Tetragonal La4PSeS2 from first principles

La4PSeS2 was built from La4PSe3 (I4/mmm; itself a constructed crystal) by replacing 66.7% of the Se by S in an ordered pattern.

How was it computed?
r2SCAN: meta-GGA DFT, gave the structure
HSE12s: hybrid DFT, relaxed for itself
PBEsol: plane-wave DFT, relaxed for itself

Computing times, on virtual CPUs of a shared AMD EPYC server
Method | k-points | One run
r2SCAN | 9×9×9 | 2.3 min on 1 CPU
PBEsol | 9×9×9 | 79 s on 1 CPU
HSE12s | 7×7×7 | 68 s on 8 CPUs
One run is the wall time to compute the 8-atom cell from scratch, at fixed geometry with those k-points, plus any analysis of its bands, orbitals and charges, which differs between methods.

The formation energy's elemental references include orthorhombic P and the S8 molecule. HSE12s tends to make a metal's bands too wide and its moments too large, so a GGA is often nearer to measurement. HSE12s is a refit of the screened hybrid HSE06, with more exact exchange of half the range. The density of states is a broadened average over interpolated bands, and can be 20% or more from the value at the Fermi level itself.

Where are the atoms?
data_La4PSeS2
_symmetry_space_group_name_H-M 'I-4m2'
_symmetry_Int_Tables_number 119
_cell_length_a 5.99
_cell_length_b 5.99
_cell_length_c 11.974
_cell_angle_alpha 90
_cell_angle_beta 90
_cell_angle_gamma 90
loop_
_atom_site_label
_atom_site_fract_x
_atom_site_fract_y
_atom_site_fract_z
P1 0 0 0
S1 0 0 0.5
S2 0 0.5 0.25
Se1 0.5 0 0.25
La1 0 0.5 0.0051
La2 0 0 0.2464

What does the calculation predict?
Property | r2SCAN | HSE12s | PBEsol
Formation energy (eV/atom) | −2.281 | n/a | −2.052
Volume per atom (Å³) | 26.85 | 26.52 | 25.72
Bulk modulus (GPa) | 79 | n/a | 84
Density of states within 0.4 eV of E_F (states/eV per atom) | 0.48 | 0.38 | 0.49
Shear modulus (GPa) | 44 | n/a | 44
Debye temperature from elasticity (K) | 308 | n/a | 308

It has no band gap in r2SCAN, and the states at the Fermi level are mainly La d. It has none in HSE12s either.

What is known of its stability?
At 0 K, PBEsol finds no imaginary vibration at the zone centre. Its r2SCAN energy of mixing from La4PSe3 and La4PS3 in the I4/mmm structure is +8 meV/atom.